Relaxed point defects in MgGa2SnAs4 (I-42m)

Each is one defect in a periodic cell, named by the atoms that it adds and removes. Nearby atoms may have rearranged, and its site needn't be the most stable one. Unless it was free, the lattice is the bulk crystal's, which may come from another functional.

Ge in place of one As atom (As23Ga12GeMg6Sn6, charge +1), loosely relaxed in r2SCAN+rVV10:
48
Lattice="2.9096 -8.7288 -5.8674 2.9096 8.7288 -5.8674 8.7288 -2.9096 5.8674" pbc="T T T"
Ga 5.852 -2.826 -8.865
As 4.277 -4.273 -7.622
As 4.359 1.474 -7.459
As 7.326 -1.502 -7.391
Sn 5.648 -5.991 -6.335
Sn 5.812 -0.004 -5.898
Mg 2.937 2.922 -5.884
Mg 3.135 -8.488 -5.814
Sn 11.635 -0.087 -5.762
Mg 8.51 -3.133 -5.742
As 13.209 -4.206 -4.357
As 4.306 -1.539 -4.422
As 10.073 -1.578 -4.283
As 7.311 1.45 -4.338
As 4.362 4.393 -4.317
As 6.804 -4.857 -4.149
Ge 4.838 -6.808 -3.959
Ga 2.907 -0.048 -3.061
Ga 5.891 2.959 -3.015
Ga 8.738 -5.956 -2.92
Ga 2.901 -5.7 -2.86
Ga 5.688 -2.927 -2.932
Ga 11.64 -2.926 -2.944
Ga 8.719 -0.009 -2.936
Ga 8.757 5.842 -2.859
Ga 5.954 -8.751 -2.835
As 4.454 1.383 -1.767
As 10.16 -4.42 -1.619
As 7.22 -1.49 -1.632
As 10.207 1.442 -1.568
As 10.266 -10.15 -1.519
As 1.472 -1.351 -1.533
As 7.225 4.41 -1.517
As 7.337 -7.299 -1.426
As 4.335 -4.309 -1.434
Mg 11.557 -5.916 -0.061
Mg 5.811 0.002 -0.08
Mg 5.843 -5.8 0.016
Sn 8.687 -2.945 -0.045
Sn 8.802 2.98 -0.028
Sn 2.919 -2.798 0.077
As 7.268 1.468 1.449
As 10.176 -1.461 1.484
As 10.159 -7.25 1.626
As 7.245 -4.365 1.612
As 4.473 -1.389 1.618
Ga 8.682 -0.002 2.81
Ga 8.727 -5.767 2.984

Ge in place of one As atom (As23Ga12GeMg6Sn6, charge +3), loosely relaxed in r2SCAN+rVV10:
48
Lattice="2.9096 -8.7288 -5.8674 2.9096 8.7288 -5.8674 8.7288 -2.9096 5.8674" pbc="T T T"
Ga 5.844 -2.85 -8.883
Ga 8.916 -0.081 -8.59
Ga 5.744 3.083 -8.631
As 4.272 -4.278 -7.648
As 4.373 1.42 -7.494
As 7.292 -1.494 -7.41
Sn 5.639 -5.993 -6.353
Mg 3.183 -8.441 -5.771
Sn 5.812 -0.006 -5.843
Mg 8.492 -3.175 -5.74
Sn 11.645 -0.112 -5.727
As 13.229 -4.194 -4.377
As 4.286 -1.553 -4.429
As 10.047 -1.593 -4.306
As 7.323 1.462 -4.347
As 4.359 4.376 -4.34
As 6.784 -4.879 -4.155
Ge 4.902 -6.749 -3.9
Ga 2.91 -0.04 -3.071
Ga 11.609 -2.956 -2.967
Ga 5.884 2.952 -3.022
Ga 8.746 -5.97 -2.942
Ga 5.685 -2.918 -2.947
Ga 8.707 -0.02 -2.944
Ga 11.633 2.988 -2.855
Ga 8.767 5.853 -2.813
As 4.448 1.383 -1.784
As 7.221 -1.511 -1.655
As 10.13 -4.424 -1.642
As 10.193 1.448 -1.608
As 10.279 -10.143 -1.516
As 1.479 -1.343 -1.535
As 7.228 4.395 -1.544
As 7.368 -7.297 -1.408
As 4.338 -4.284 -1.428
Mg 11.557 -5.911 -0.092
Mg 5.822 0.01 -0.107
Mg 5.851 -5.791 0.017
Sn 8.683 -2.943 -0.042
Mg 11.65 0.009 -0.028
Sn 8.816 2.987 -0.016
Sn 2.906 -2.785 0.11
As 7.27 1.464 1.426
As 10.179 -1.465 1.472
As 10.171 -7.236 1.619
As 7.233 -4.352 1.614
As 4.483 -1.364 1.617
Ga 8.686 0 2.787

Ge in place of one As atom (As23Ga12GeMg6Sn6, charge +2, atomic moments summing to 0.6 μB), relaxed in r2SCAN+rVV10:
48
Lattice="2.9096 -8.7288 -5.8674 2.9096 8.7288 -5.8674 8.7288 -2.9096 5.8674" pbc="T T T"
Ga 5.848 -2.839 -8.871
Ga 5.782 3.058 -8.686
Ga 8.884 -0.046 -8.649
As 4.274 -4.273 -7.632
As 4.373 1.444 -7.481
As 7.308 -1.495 -7.401
Sn 5.648 -5.988 -6.346
Sn 5.813 -0.006 -5.862
Mg 2.934 2.918 -5.889
Mg 3.145 -8.478 -5.802
Mg 8.499 -3.155 -5.738
Sn 11.638 -0.1 -5.748
As 13.218 -4.202 -4.363
As 4.296 -1.547 -4.422
As 10.061 -1.586 -4.295
As 7.319 1.458 -4.339
As 4.362 4.382 -4.326
As 6.796 -4.864 -4.151
Ge 4.865 -6.782 -3.937
Ga 2.909 -0.042 -3.067
Ga 11.621 -2.942 -2.952
Ga 5.889 2.955 -3.014
Ga 8.741 -5.958 -2.934
Ga 5.69 -2.922 -2.938
Ga 8.714 -0.018 -2.939
Ga 11.634 2.975 -2.869
Ga 8.76 5.85 -2.84
As 4.453 1.381 -1.773
As 10.145 -4.423 -1.626
As 7.22 -1.499 -1.639
As 10.201 1.443 -1.588
As 10.271 -10.145 -1.522
As 1.478 -1.35 -1.536
As 7.228 4.406 -1.529
As 7.352 -7.296 -1.42
As 4.338 -4.297 -1.432
Mg 11.556 -5.911 -0.075
Mg 5.818 0.005 -0.091
Mg 5.847 -5.797 0.016
Sn 8.685 -2.943 -0.044
Sn 8.809 2.983 -0.02
Sn 2.912 -2.795 0.093
As 7.269 1.466 1.439
As 10.179 -1.463 1.477
As 10.161 -7.241 1.619
As 7.238 -4.359 1.612
As 4.475 -1.375 1.616
Ga 8.688 0.002 2.797

Ge in place of one As atom (As47Ga24GeMg12Sn12, charge -1), relaxed in r2SCAN+rVV10:
96
Lattice="-8.7288 -8.7288 -5.8674 8.7288 -8.7288 -5.8674 5.8192 -5.8192 11.7349" pbc="T T T"
Ge 1.369 -16.088 -10.19
Ga 0.034 -14.588 -8.836
As 1.487 -18.942 -7.42
As -4.345 -13.107 -7.428
As 1.458 -13.104 -7.436
Mg 2.902 -14.555 -5.896
Mg -2.909 -14.542 -5.858
Sn 5.807 -11.653 -5.854
Sn -5.807 -11.622 -5.859
Sn 0.015 -11.627 -5.866
Mg 2.917 -8.728 -5.862
As 4.353 -18.922 -4.308
As 1.474 -15.988 -4.316
As -1.458 -13.106 -4.305
As 4.32 -13.129 -4.305
As -4.338 -10.166 -4.287
As 1.474 -10.15 -4.294
As 7.281 -10.175 -4.31
As -1.483 -7.29 -4.3
As 4.353 -7.286 -4.306
Ga -5.858 -8.695 -2.974
Ga 2.908 -17.457 -2.937
Ga 0.009 -14.55 -2.94
Ga 5.813 -14.547 -2.935
Ga -2.901 -11.637 -2.939
Ga 2.907 -11.636 -2.931
Ga 8.734 -11.626 -2.926
Ga -0.005 -8.72 -2.928
Ga 5.831 -8.719 -2.928
Ga -2.928 -5.806 -2.934
Ga 2.914 -5.815 -2.935
As -1.431 -16.018 -1.563
As 4.389 -16.03 -1.561
As -4.377 -13.07 -1.563
As 1.438 -13.077 -1.56
As 7.252 -13.073 -1.572
As -1.432 -10.199 -1.556
As 4.388 -10.199 -1.566
As -4.376 -7.27 -1.57
As 1.438 -7.247 -1.56
As 7.245 -7.243 -1.55
As -1.437 -4.38 -1.565
Sn 2.928 -20.356 0.011
Mg 0.006 -17.457 0
Mg 5.824 -17.482 0
Sn 2.918 -14.55 0.002
Sn 8.715 -14.552 0.001
Sn -2.902 -14.54 0.007
Mg 0.006 -11.635 0.005
Mg 5.827 -11.635 -0.003
Mg 11.64 -11.641 0.011
Sn -2.901 -8.709 0.005
Sn 2.915 -8.724 0.001
Sn 8.726 -8.734 -0.012
Mg 0.003 -5.806 0.002
As 4.381 -18.886 1.586
As 1.431 -16.009 1.563
As 7.252 -16.031 1.566
As -1.436 -13.063 1.569
As 4.392 -13.072 1.555
As 10.19 -13.08 1.558
As 1.442 -10.193 1.563
As 7.255 -10.197 1.565
As -1.425 -7.242 1.567
As 4.38 -7.247 1.569
As 1.44 -4.371 1.563
Ga 8.738 -17.473 2.933
Ga 2.905 -17.45 2.929
Ga 5.817 -14.553 2.933
Ga 0.012 -14.527 2.944
Ga 11.627 -14.545 2.933
Ga -2.899 -11.614 2.945
Ga 2.911 -11.642 2.931
Ga 8.726 -11.637 2.934
Ga -0.002 -8.724 2.939
Ga 5.82 -8.726 2.936
Ga 2.905 -5.811 2.938
As 4.34 -15.977 4.31
As 10.165 -15.988 4.308
As 1.475 -13.081 4.307
As 7.295 -13.118 4.303
As 13.102 -13.103 4.283
As -1.442 -10.163 4.309
As 4.348 -10.166 4.302
As 10.168 -10.168 4.305
As 1.476 -7.288 4.308
Mg 2.89 -14.542 5.866
Sn -0.051 -11.691 5.919
Sn 5.815 -11.649 5.868
Mg 2.913 -8.729 5.871
As 1.475 -10.16 7.409
As 7.291 -10.171 7.419
As 4.349 -7.286 7.43
Ga 5.823 -8.732 8.796
As 7.264 -7.266 10.151
Mg 5.792 -5.847 11.697

Ge in place of one As atom (As47Ga24GeMg12Sn12, atomic moments summing to 0.5 μB), relaxed in r2SCAN+rVV10:
96
Lattice="-8.7288 -8.7288 -5.8674 8.7288 -8.7288 -5.8674 5.8192 -5.8192 11.7349" pbc="T T T"
Ge 1.497 -15.963 -10.055
Ga -0.062 -14.554 -8.805
As -4.344 -13.111 -7.433
As 1.453 -13.119 -7.432
Sn 0.004 -17.454 -5.864
Mg 2.917 -14.545 -5.879
Sn -5.805 -11.643 -5.855
Sn 0.002 -11.633 -5.86
Sn 5.836 -11.626 -5.862
Mg 2.909 -8.731 -5.866
As 4.345 -18.924 -4.308
As 1.483 -15.981 -4.307
As -1.459 -13.115 -4.297
As 4.357 -13.101 -4.304
As -4.317 -10.191 -4.298
As 1.472 -10.158 -4.299
As 7.312 -10.144 -4.285
As -1.476 -7.287 -4.298
As 4.343 -7.289 -4.306
Ga 2.91 -17.456 -2.933
Ga 0.009 -14.553 -2.933
Ga 5.82 -14.55 -2.933
Ga -2.889 -11.653 -2.923
Ga 2.907 -11.635 -2.934
Ga 8.737 -11.641 -2.92
Ga -5.82 -8.798 -2.94
Ga -0.002 -8.724 -2.93
Ga 5.814 -8.717 -2.924
Ga -2.928 -5.822 -2.935
Ga 2.908 -5.815 -2.934
As 4.39 -21.819 -1.555
As 4.391 -16.027 -1.563
As 1.441 -13.077 -1.565
As 7.258 -13.078 -1.565
As -1.429 -10.202 -1.555
As 4.386 -10.203 -1.568
As -4.391 -7.277 -1.571
As 1.439 -7.251 -1.564
As -1.439 -4.378 -1.568
As 10.204 -10.236 -1.529
As 7.222 -7.253 -1.53
Sn 2.903 -20.352 0.011
Mg 5.829 -17.468 0.001
Sn 8.727 -14.552 0.01
Sn 2.919 -14.548 -0.001
Mg 0.006 -11.644 0.004
Mg 5.83 -11.633 -0.006
Sn -2.903 -8.724 0.006
Sn 2.913 -8.726 -0.003
Mg 0.003 -5.811 -0.006
Mg 5.802 -5.807 0.027
As 4.362 -18.868 1.568
As 1.433 -16.015 1.553
As 7.253 -16.023 1.571
As -1.445 -13.077 1.56
As 4.4 -13.075 1.55
As 10.199 -13.081 1.577
As 1.443 -10.198 1.557
As 7.256 -10.197 1.564
As 4.374 -7.257 1.572
As -1.431 -7.242 1.556
As 1.434 -4.38 1.564
Ga 8.722 -17.474 2.934
Ga 2.898 -17.44 2.937
Ga 11.64 -14.552 2.948
Ga 0.012 -14.538 2.923
Ga 5.818 -14.548 2.939
Ga -2.906 -11.621 2.923
Ga 2.929 -11.633 2.914
Ga 8.722 -11.638 2.935
Ga 0.009 -8.715 2.921
Ga 5.818 -8.728 2.938
Ga 2.904 -5.818 2.938
As -1.453 -15.975 4.311
As 4.34 -15.977 4.312
As 10.164 -15.992 4.308
As 1.496 -13.104 4.273
As 7.293 -13.11 4.31
As 4.345 -10.162 4.307
As 10.161 -10.165 4.298
As -1.465 -10.144 4.275
As 1.476 -7.29 4.311
As 7.294 -7.293 4.302
As 4.347 -4.349 4.305
Sn -0.038 -11.679 5.812
Mg -2.906 -14.545 5.851
Mg 2.902 -14.536 5.87
Sn 5.818 -11.636 5.875
Mg 2.894 -8.746 5.88
Mg 8.729 -8.729 5.865
Sn 5.816 -5.825 5.869
Mg 2.918 -2.932 5.89
As 1.438 -10.197 7.419
As 7.294 -10.157 7.432
As 4.339 -7.295 7.437
Ga 5.819 -8.721 8.806

Si in place of one As atom (As23Ga12Mg6SiSn6, charge +1), loosely relaxed in r2SCAN+rVV10:
48
Lattice="2.9096 -8.7288 -5.8674 2.9096 8.7288 -5.8674 8.7288 -2.9096 5.8674" pbc="T T T"
Ga 5.849 -2.824 -8.866
As 4.269 -4.272 -7.63
As 4.368 1.479 -7.472
As 7.324 -1.487 -7.404
Sn 5.634 -6.002 -6.354
Sn 5.805 -0.005 -5.901
Mg 2.942 2.919 -5.892
Mg 3.17 -8.45 -5.768
Mg 8.523 -3.108 -5.764
Sn 11.638 -0.087 -5.758
As 13.212 -4.201 -4.36
As 4.302 -1.547 -4.426
As 10.073 -1.578 -4.28
As 7.305 1.447 -4.339
As 4.357 4.392 -4.317
As 6.756 -4.907 -4.13
Si 4.911 -6.743 -3.969
Ga 2.902 -0.059 -3.064
Ga 5.884 2.956 -3.019
Ga 5.927 -8.71 -2.862
Ga 8.735 -5.971 -2.917
Ga 2.948 -5.736 -2.891
Ga 5.68 -2.93 -2.925
Ga 11.642 -2.928 -2.943
Ga 8.716 -0.007 -2.937
Ga 8.755 5.849 -2.852
As 4.451 1.375 -1.774
As 10.154 -4.423 -1.624
As 7.219 -1.494 -1.635
As 10.205 1.442 -1.567
As 10.276 -10.156 -1.506
As 1.467 -1.34 -1.516
As 7.222 4.404 -1.52
As 7.333 -7.303 -1.42
As 4.331 -4.314 -1.432
Mg 11.546 -5.922 -0.062
Mg 5.806 -0.005 -0.083
Mg 5.844 -5.797 0.023
Sn 8.684 -2.949 -0.045
Sn 8.804 2.983 -0.028
Sn 2.919 -2.799 0.08
As 7.265 1.464 1.442
As 10.179 -1.463 1.479
As 10.172 -7.263 1.638
As 7.247 -4.364 1.621
As 4.464 -1.379 1.625
Ga 8.675 -0.009 2.805
Ga 8.735 -5.767 2.993

Si in place of one As atom (As47Ga24Mg12SiSn12, charge -1), relaxed in r2SCAN+rVV10:
96
Lattice="-8.7288 -8.7288 -5.8674 8.7288 -8.7288 -5.8674 5.8192 -5.8192 11.7349" pbc="T T T"
Si 1.404 -16.053 -10.181
Ga 0.051 -14.602 -8.854
As 1.49 -18.934 -7.429
As -1.475 -15.97 -7.426
As -4.345 -13.108 -7.427
As 1.458 -13.109 -7.438
Mg 2.906 -14.554 -5.895
Mg -2.904 -14.545 -5.862
Sn -5.81 -11.622 -5.861
Sn 0.015 -11.632 -5.867
Sn 5.812 -11.649 -5.854
Mg 2.917 -8.729 -5.862
As 4.352 -18.925 -4.305
As 1.474 -15.987 -4.316
As -1.463 -13.105 -4.304
As 4.324 -13.126 -4.305
As -4.345 -10.163 -4.288
As 1.473 -10.154 -4.296
As 7.286 -10.172 -4.31
As -1.483 -7.29 -4.299
As 4.352 -7.287 -4.305
Ga -5.872 -8.68 -2.994
Ga 2.907 -17.457 -2.937
Ga 0.007 -14.55 -2.94
Ga 5.814 -14.547 -2.934
Ga -2.907 -11.634 -2.938
Ga 2.908 -11.636 -2.93
Ga 8.734 -11.625 -2.926
Ga -0.005 -8.722 -2.929
Ga 5.833 -8.72 -2.928
Ga -2.928 -5.808 -2.931
Ga 2.914 -5.816 -2.934
As -1.431 -16.019 -1.562
As 4.388 -16.029 -1.56
As -4.378 -13.071 -1.561
As 1.438 -13.077 -1.56
As 7.253 -13.073 -1.569
As -1.433 -10.201 -1.556
As 4.388 -10.199 -1.566
As -4.381 -7.273 -1.573
As 1.438 -7.249 -1.56
As -1.436 -4.382 -1.563
Sn 2.929 -20.359 0.01
Mg 0.006 -17.458 0.002
Mg 5.822 -17.48 0.003
Sn 2.916 -14.551 0.004
Sn 8.717 -14.552 0.002
Sn -2.902 -14.541 0.008
Mg 0.005 -11.637 0.006
Mg 5.825 -11.637 0
Mg 11.638 -11.637 0.007
Sn -2.906 -8.711 0.004
Sn 2.915 -8.726 0.002
Sn 8.727 -8.733 -0.015
Mg 0.002 -5.81 0.004
As 4.386 -18.893 1.586
As 1.433 -16.013 1.566
As 7.254 -16.031 1.567
As -1.434 -13.066 1.57
As 4.388 -13.072 1.559
As 10.193 -13.078 1.558
As 1.441 -10.194 1.565
As 7.256 -10.198 1.564
As -1.428 -7.247 1.568
As 4.382 -7.248 1.567
As 1.439 -4.372 1.563
Ga 2.909 -17.455 2.931
Ga 8.739 -17.474 2.936
Ga 5.817 -14.553 2.934
Ga 0.009 -14.534 2.947
Ga 11.63 -14.545 2.935
Ga -2.901 -11.62 2.948
Ga 2.907 -11.643 2.936
Ga 8.727 -11.636 2.934
Ga -0.004 -8.728 2.942
Ga 5.821 -8.726 2.936
Ga 2.905 -5.812 2.937
As 4.342 -15.979 4.311
As 10.166 -15.988 4.308
As 1.471 -13.085 4.312
As 7.295 -13.117 4.304
As 13.107 -13.111 4.291
As -1.446 -10.168 4.314
As 4.349 -10.166 4.303
As 10.169 -10.169 4.306
As 1.476 -7.289 4.307
Mg 2.892 -14.545 5.868
Sn -0.052 -11.693 5.926
Sn 5.816 -11.648 5.87
Mg 2.913 -8.729 5.871
As 1.476 -10.16 7.411
As 7.29 -10.17 7.423
As 4.348 -7.287 7.43
Ga 5.821 -8.731 8.799
As 7.256 -7.262 10.159
Mg 5.816 -5.823 11.727

Si in place of one As atom (As47Ga24Mg12SiSn12, atomic moments summing to 0.4 μB), relaxed in r2SCAN+rVV10:
96
Lattice="-8.7288 -8.7288 -5.8674 8.7288 -8.7288 -5.8674 5.8192 -5.8192 11.7349" pbc="T T T"
Si 1.515 -15.946 -10.067
Ga -0.037 -14.576 -8.83
As 1.454 -13.125 -7.436
Sn 0.003 -17.454 -5.867
Mg 2.918 -14.545 -5.879
Sn -5.807 -11.643 -5.856
Sn 0 -11.641 -5.864
Sn 5.838 -11.625 -5.863
Mg -2.916 -8.723 -5.863
Mg 2.908 -8.733 -5.865
As 4.344 -18.927 -4.305
As 1.481 -15.98 -4.308
As -1.467 -13.114 -4.296
As 4.359 -13.1 -4.304
As -4.328 -10.183 -4.296
As 1.47 -10.164 -4.303
As 7.312 -10.144 -4.283
As -1.476 -7.289 -4.298
As 4.341 -7.291 -4.305
Ga -5.845 -8.772 -2.962
Ga 2.909 -17.455 -2.932
Ga 0.005 -14.551 -2.934
Ga 5.821 -14.551 -2.932
Ga -2.899 -11.647 -2.924
Ga 2.908 -11.636 -2.934
Ga 8.738 -11.641 -2.919
Ga -0.002 -8.728 -2.931
Ga 5.814 -8.717 -2.922
Ga -2.927 -5.825 -2.932
Ga 2.907 -5.817 -2.932
As 4.39 -16.027 -1.562
As 1.441 -13.078 -1.565
As 7.258 -13.079 -1.562
As -1.431 -10.204 -1.556
As 4.385 -10.204 -1.567
As -4.395 -7.279 -1.574
As 1.438 -7.256 -1.564
As -1.438 -4.381 -1.566
As 4.384 -4.384 -1.564
As 4.392 -21.823 -1.549
As 10.206 -10.227 -1.537
As 7.233 -7.25 -1.541
Sn 2.903 -20.353 0.011
Mg 5.826 -17.469 0.004
Sn 8.73 -14.553 0.011
Sn 2.917 -14.549 0.001
Mg 0.005 -11.645 0.004
Mg 5.828 -11.636 -0.004
Sn -2.908 -8.728 0.004
Sn 2.913 -8.729 0
Mg 0.003 -5.816 -0.003
Mg 5.808 -5.812 0.02
As 4.367 -18.878 1.57
As 1.434 -16.018 1.557
As 7.254 -16.024 1.571
As -1.443 -13.078 1.563
As 4.396 -13.075 1.555
As 10.202 -13.079 1.576
As 1.441 -10.2 1.559
As 7.256 -10.198 1.563
As 4.377 -7.257 1.57
As -1.434 -7.248 1.557
As 1.433 -4.381 1.564
Ga 8.721 -17.475 2.937
Ga 2.9 -17.447 2.937
Ga 11.641 -14.551 2.948
Ga 0.011 -14.541 2.928
Ga 5.818 -14.549 2.94
Ga -2.907 -11.625 2.927
Ga 2.925 -11.634 2.921
Ga 8.723 -11.637 2.935
Ga 0.007 -8.72 2.925
Ga 5.818 -8.728 2.938
Ga 2.905 -5.819 2.937
As -1.458 -15.973 4.317
As 4.341 -15.98 4.311
As 10.165 -15.992 4.308
As 1.492 -13.106 4.282
As 7.293 -13.11 4.31
As -1.466 -10.15 4.283
As 4.346 -10.163 4.308
As 10.161 -10.165 4.299
As 1.476 -7.292 4.31
As 7.294 -7.293 4.304
As 4.345 -4.35 4.306
Sn -0.042 -11.684 5.825
Mg -2.897 -14.536 5.868
Sn 5.818 -11.636 5.876
Mg 2.894 -8.747 5.88
Mg 8.729 -8.729 5.866
Sn 5.817 -5.825 5.869
Mg 2.917 -2.926 5.885
As 1.439 -10.198 7.422
As 7.294 -10.157 7.434
As 4.339 -7.295 7.437
Ga 5.818 -8.722 8.809
